Relaxed structures: P6/mmm LaZn5(10-10) on Pnma LaScO3(100)

2 cells of LaZn5(10-10) on 1 of LaScO3(100), with [1-210] along [001]; the film is strained by +4.9% and −3.4% in the plane and −0.1% along its normal. The learned potential PET-MAD placed the film on the substrate, for up to three pairs of terminations. DFT then relaxed up to 6 Å on each side of the interface, with the rest of the substrate held and the rest of the film rigid, and the same atoms of each slab alone.

The interface (20 La, 42 O, 14 Sc and 30 Zn atoms), relaxed in r2SCAN+rVV10:
106
Lattice="5.6724 0 0 0 8.0829 0 0 0 46.08" pbc="T T F"
O 3.719 0.116 6.511
O 3.719 3.926 6.508
O 0.506 2.023 7.141
La 2.951 6.065 7.227
Sc 5.505 0.099 7.448
Sc 5.503 3.946 7.447
La 2.805 2.026 7.539
O 5.271 6.064 7.527
O 1.635 4.442 8.544
O 1.635 7.681 8.545
O 4.559 0.4 9.162
O 4.556 3.637 9.161
La 0.1 6.063 9.988
O 2.276 2.022 10.061
Sc 2.808 0.011 10.251
Sc 2.808 4.032 10.252
O 3.377 6.063 10.382
La 5.62 2.022 10.563
O 1.157 4.469 11.448
O 1.157 7.655 11.448
O 3.993 0.427 11.98
O 3.993 3.614 11.98
La 2.774 6.062 12.907
O 0.564 2.021 12.973
Sc 0 0 13.161
Sc 0 4.041 13.161
O 5.108 6.062 13.349
La 2.898 2.021 13.415
O 1.679 4.469 14.341
O 1.679 7.655 14.341
O 4.516 0.427 14.873
O 4.516 3.614 14.873
La 0.062 6.062 15.8
O 2.272 2.021 15.866
Sc 2.836 0 16.054
Sc 2.836 4.041 16.054
O 3.4 6.062 16.242
La 5.61 2.021 16.308
O 1.157 4.469 17.234
O 1.157 7.655 17.234
O 3.993 0.427 17.767
O 3.993 3.614 17.767
La 2.774 6.062 18.693
O 0.564 2.021 18.759
Sc 0 0 18.947
Sc 0 4.041 18.947
O 5.108 6.062 19.135
La 2.898 2.021 19.201
O 1.679 4.469 20.127
O 1.679 7.655 20.127
O 4.513 0.418 20.657
O 4.513 3.623 20.658
O 2.291 2.021 21.648
La 0.054 6.062 21.588
Sc 2.832 4.044 21.84
Sc 2.832 8.08 21.84
La 5.618 2.02 22.083
O 3.361 6.062 22.071
O 1.088 4.337 22.93
O 1.087 7.787 22.93
O 3.955 0.413 23.57
O 3.954 3.628 23.571
La 2.907 6.061 24.593
O 0.399 2.02 24.747
Sc 0.035 4.087 24.656
O 5.242 6.062 24.746
Sc 0.035 8.036 24.656
La 2.883 2.02 24.938
O 1.654 4.355 25.852
O 1.653 7.769 25.853
Zn 3.698 4.065 27.34
Zn 3.698 8.056 27.339
La 0.426 2.019 27.429
La 0.605 6.061 27.364
Zn 3.27 2.019 28.812
Zn 3.444 6.061 28.891
Zn 2.068 4.058 29.679
Zn 2.068 8.064 29.68
Zn 4.86 0.023 29.803
Zn 4.859 4.015 29.803
Zn 0.674 6.061 30.542
Zn 0.739 2.02 30.563
La 3.562 2.018 32.05
Zn 0.64 4.042 32.064
La 3.512 6.06 32.076
Zn 0.64 8.081 32.064
Zn 0.699 2.021 33.608
Zn 0.699 6.062 33.608
Zn 2.118 4.04 34.412
Zn 4.954 4.037 34.409
Zn 2.118 8.081 34.412
Zn 4.954 8.079 34.409
Zn 3.533 2.018 35.185
Zn 3.533 6.06 35.185
La 0.699 2.015 36.674
Zn 3.533 4.037 36.741
La 0.699 6.056 36.674
Zn 3.533 8.079 36.741
Zn 3.534 2.014 38.49
Zn 3.534 6.055 38.49
Zn 2.019 4.034 38.873
Zn 5.046 4.034 38.874
Zn 2.019 8.075 38.873
Zn 5.046 8.075 38.874
Zn 0.697 2.013 39.701
Zn 0.697 6.054 39.701

The strained slab of P6/mmm LaZn5(10-10) alone (6 La and 30 Zn atoms), relaxed in r2SCAN+rVV10:
36
Lattice="5.6724 0 0 0 8.0829 0 0 0 25.6" pbc="T T F"
Zn 3.504 4.04 6.659
Zn 3.485 8.082 6.665
La 0.659 2.013 6.755
La 0.66 6.066 6.755
Zn 3.495 2.022 8.106
Zn 3.496 6.058 8.105
Zn 2.038 4.04 8.92
Zn 4.951 4.04 8.923
Zn 2.039 8.081 8.925
Zn 4.948 8.081 8.922
Zn 0.657 2.02 9.821
Zn 0.656 6.061 9.821
La 3.493 2.018 11.214
La 3.493 6.06 11.214
Zn 0.656 -0.001 11.279
Zn 0.657 4.041 11.279
Zn 0.656 2.021 12.785
Zn 0.656 6.062 12.785
Zn 2.075 4.04 13.59
Zn 4.912 4.038 13.586
Zn 2.075 8.082 13.59
Zn 4.912 8.079 13.586
Zn 3.491 2.019 14.363
Zn 3.491 6.06 14.363
La 0.656 2.015 15.851
Zn 3.491 4.037 15.919
La 0.656 6.056 15.851
Zn 3.491 8.079 15.919
Zn 3.491 2.014 17.667
Zn 3.491 6.055 17.667
Zn 1.976 4.034 18.05
Zn 5.003 4.034 18.052
Zn 1.976 8.076 18.05
Zn 5.003 8.076 18.052
Zn 0.654 2.013 18.879
Zn 0.654 6.054 18.879

The interface (20 La, 42 O, 14 Sc and 30 Zn atoms), relaxed in r2SCAN+rVV10:
106
Lattice="5.6724 0 0 0 8.0829 0 0 0 46.08" pbc="T T F"
O 3.719 0.116 6.556
O 3.719 3.926 6.553
O 0.506 2.023 7.186
La 2.951 6.065 7.272
Sc 5.505 0.099 7.493
Sc 5.503 3.946 7.492
La 2.805 2.026 7.584
O 5.271 6.064 7.572
O 1.635 4.442 8.589
O 1.635 7.681 8.59
O 4.559 0.4 9.207
O 4.556 3.637 9.206
La 0.1 6.063 10.033
O 2.276 2.022 10.106
Sc 2.808 0.011 10.296
Sc 2.808 4.032 10.296
O 3.377 6.063 10.427
La 5.62 2.022 10.607
O 1.157 4.469 11.493
O 1.157 7.655 11.493
O 3.993 0.427 12.025
O 3.993 3.614 12.025
O 0.564 2.021 13.018
La 2.774 6.062 12.952
Sc 0 0 13.206
Sc 0 4.041 13.206
O 5.108 6.062 13.393
La 2.898 2.021 13.459
O 1.679 4.469 14.386
O 1.679 7.655 14.386
O 4.516 0.427 14.918
O 4.516 3.614 14.918
La 0.062 6.062 15.845
O 2.272 2.021 15.911
Sc 2.836 0 16.099
Sc 2.836 4.041 16.099
O 3.4 6.062 16.287
La 5.61 2.021 16.352
O 1.157 4.469 17.279
O 1.157 7.655 17.279
O 3.993 0.427 17.811
O 3.993 3.614 17.811
La 2.774 6.062 18.738
O 0.564 2.021 18.804
Sc 0 0 18.992
Sc 0 4.041 18.992
La 2.898 2.021 19.246
O 5.108 6.062 19.18
O 1.679 4.469 20.172
O 1.679 7.655 20.172
O 4.522 0.416 20.693
O 4.522 3.625 20.693
O 2.311 2.021 21.716
La 0.051 6.062 21.701
Sc 2.849 4.051 21.852
Sc 2.849 8.073 21.852
La 5.621 2.021 22.101
O 3.357 6.062 22.054
O 1.194 4.387 23.049
O 1.194 7.737 23.049
O 3.981 0.403 23.581
O 3.98 3.638 23.581
O 5.183 6.062 24.446
O 0.426 2.021 24.51
La 2.839 6.062 24.536
Sc 0.011 4.097 24.692
Sc 0.011 8.027 24.692
La 2.744 2.021 24.834
O 1.698 4.241 25.972
O 1.698 7.883 25.972
Zn 3.697 4.105 26.954
Zn 3.697 8.019 26.954
La 0.788 4.071 28.17
La 0.788 8.054 28.17
Zn 3.666 2.021 28.28
Zn 3.744 6.062 28.409
Zn 3.599 0.019 29.795
Zn 3.6 4.022 29.795
Zn 2.176 2.021 30.542
Zn 5.11 2.021 30.463
Zn 2.181 6.062 30.542
Zn 5.117 6.062 30.557
Zn 0.823 0.013 31.411
Zn 0.823 4.03 31.411
Zn 0.832 2.022 32.904
La 3.665 4.038 32.904
Zn 0.832 6.064 32.904
La 3.665 8.08 32.904
Zn 0.83 0.004 34.441
Zn 0.83 4.045 34.441
Zn 2.235 2.022 35.208
Zn 5.095 2.022 35.211
Zn 2.235 6.063 35.208
Zn 5.095 6.064 35.211
Zn 3.661 0.001 35.992
Zn 3.661 4.043 35.992
Zn 3.658 2.021 37.466
Zn 3.658 6.062 37.466
La 0.826 0 37.579
La 0.826 4.041 37.579
Zn 3.66 4.04 39.173
Zn 3.66 8.081 39.173
Zn 2.123 2.018 39.589
Zn 5.192 2.018 39.582
Zn 2.123 6.06 39.589
Zn 5.192 6.06 39.582

The strained slab of P6/mmm LaZn5(10-10) alone (6 La and 30 Zn atoms), relaxed in r2SCAN+rVV10:
36
Lattice="5.6724 0 0 0 8.0829 0 0 0 25.92" pbc="T T F"
Zn 3.629 4.04 6.531
Zn 3.629 8.082 6.531
La 0.794 -0.001 8.042
Zn 3.634 2.02 7.983
La 0.794 4.041 8.042
Zn 3.634 6.061 7.983
Zn 3.631 4.04 9.54
Zn 3.631 8.082 9.54
Zn 2.179 2.02 10.225
Zn 5.087 2.02 10.226
Zn 2.179 6.061 10.225
Zn 5.087 6.061 10.226
Zn 0.799 0 11.149
Zn 0.799 4.042 11.149
Zn 0.802 2.022 12.635
La 3.635 4.038 12.634
Zn 0.802 6.063 12.635
La 3.635 8.079 12.634
Zn 0.8 0.003 14.171
Zn 0.8 4.044 14.171
Zn 2.206 2.021 14.938
Zn 5.065 2.022 14.941
Zn 2.206 6.062 14.938
Zn 5.065 6.063 14.941
Zn 3.631 0.001 15.722
Zn 3.631 4.042 15.722
Zn 3.628 2.02 17.196
Zn 3.628 6.062 17.196
La 0.796 -0.001 17.309
La 0.796 4.041 17.309
Zn 3.63 4.039 18.903
Zn 3.63 8.081 18.903
Zn 2.093 2.018 19.319
Zn 5.162 2.018 19.312
Zn 2.093 6.059 19.319
Zn 5.162 6.059 19.312

The interface (20 La, 42 O, 14 Sc and 30 Zn atoms), relaxed in r2SCAN+rVV10:
106
Lattice="5.6724 0 0 0 8.0829 0 0 0 46.08" pbc="T T F"
O 3.719 0.116 6.782
O 3.719 3.926 6.779
O 0.506 2.023 7.412
La 2.951 6.065 7.498
Sc 5.505 0.099 7.719
Sc 5.503 3.946 7.718
La 2.805 2.026 7.81
O 5.271 6.064 7.798
O 1.635 4.442 8.815
O 1.635 7.681 8.816
O 4.559 0.4 9.433
O 4.556 3.637 9.432
O 2.276 2.022 10.332
La 0.1 6.063 10.259
Sc 2.808 0.011 10.522
Sc 2.808 4.032 10.523
O 3.377 6.063 10.653
La 5.62 2.022 10.834
O 1.157 4.469 11.719
O 1.157 7.655 11.719
O 3.993 0.427 12.251
O 3.993 3.614 12.251
O 0.564 2.021 13.244
La 2.774 6.062 13.178
Sc 0 0 13.432
Sc 0 4.041 13.432
O 5.108 6.062 13.62
La 2.898 2.021 13.685
O 1.679 4.469 14.612
O 1.679 7.655 14.612
O 4.516 0.427 15.144
O 4.516 3.614 15.144
O 2.272 2.021 16.137
La 0.062 6.062 16.071
Sc 2.836 0 16.325
Sc 2.836 4.041 16.325
O 3.4 6.062 16.513
La 5.61 2.021 16.579
O 1.157 4.469 17.505
O 1.157 7.655 17.505
O 3.993 0.427 18.038
O 3.993 3.614 18.038
O 0.564 2.021 19.03
La 2.774 6.062 18.964
Sc 0 0 19.218
Sc 0 4.041 19.218
O 5.108 6.062 19.406
La 2.898 2.021 19.472
O 1.679 4.469 20.398
O 1.679 7.655 20.398
O 4.501 0.419 20.925
O 4.501 3.622 20.926
La 0.04 6.062 21.831
O 2.273 2.021 21.936
Sc 2.827 0.004 22.129
Sc 2.827 4.037 22.13
O 3.358 6.062 22.349
La 5.584 2.021 22.364
O 1.072 4.378 23.203
O 1.073 7.746 23.203
O 3.987 0.421 23.844
O 3.987 3.62 23.843
La 2.816 6.062 24.837
Sc 0.05 4.081 24.936
Sc 0.05 8.043 24.936
O 0.367 2.02 25.002
O 5.246 6.062 25.123
La 2.836 2.02 25.308
O 1.848 4.217 25.869
O 1.848 7.907 25.87
Zn 5.602 2.02 27.133
Zn 5.336 6.061 27.191
Zn 1.508 4.117 27.874
Zn 1.508 8.006 27.874
Zn 4.477 0.068 27.993
Zn 4.477 3.972 27.993
Zn 3.001 2.02 28.612
Zn 3.093 6.061 28.587
La 0.249 2.021 30.243
Zn 3.149 4.041 30.176
La 0.277 6.062 30.215
Zn 3.149 8.082 30.176
Zn 3.074 2.02 31.714
Zn 3.094 6.061 31.714
Zn 4.531 0.001 32.549
Zn 1.695 4.04 32.546
Zn 4.531 4.042 32.549
Zn 1.695 8.081 32.546
Zn 0.273 2.022 33.35
Zn 0.273 6.064 33.35
Zn 0.273 0 34.834
Zn 0.273 4.042 34.834
La 3.11 2.018 34.853
La 3.11 6.059 34.853
Zn 0.274 2.022 36.317
Zn 0.274 6.063 36.317
Zn 1.633 4.04 37.18
Zn 4.581 4.04 37.181
Zn 1.633 8.081 37.18
Zn 4.581 8.082 37.181
Zn 3.112 2.017 37.953
Zn 3.112 6.059 37.953
La 0.276 2.02 39.409
Zn 3.085 4.035 39.403
La 0.276 6.061 39.409
Zn 3.085 8.076 39.403

The strained slab of P6/mmm LaZn5(10-10) alone (6 La and 30 Zn atoms), relaxed in r2SCAN+rVV10:
36
Lattice="5.6724 0 0 0 8.0829 0 0 0 25.6" pbc="T T F"
Zn 0.104 2.016 6.691
Zn 0.104 6.057 6.691
Zn 1.448 4.037 7.456
Zn 4.43 4.037 7.455
Zn 1.448 8.078 7.456
Zn 4.43 8.078 7.455
Zn 2.939 2.016 7.766
Zn 2.939 6.057 7.766
Zn 2.938 4.038 9.623
Zn 2.938 8.079 9.623
La 0.103 2.017 9.757
La 0.103 6.058 9.757
Zn 2.94 2.017 11.181
Zn 2.94 6.059 11.181
Zn 1.521 4.037 12.014
Zn 4.357 4.04 12.017
Zn 1.521 8.079 12.014
Zn 4.357 8.081 12.017
Zn 0.099 2.019 12.818
Zn 0.099 6.061 12.818
La 2.936 2.015 14.321
Zn 0.099 4.039 14.303
La 2.936 6.056 14.321
Zn 0.099 8.08 14.303
Zn 0.1 2.019 15.785
Zn 0.1 6.06 15.785
Zn 1.459 4.037 16.648
Zn 4.407 4.038 16.649
Zn 1.459 8.079 16.648
Zn 4.407 8.079 16.649
Zn 2.938 2.014 17.422
Zn 2.938 6.056 17.422
La 0.102 2.017 18.878
Zn 2.91 4.032 18.871
La 0.102 6.059 18.878
Zn 2.91 8.074 18.871
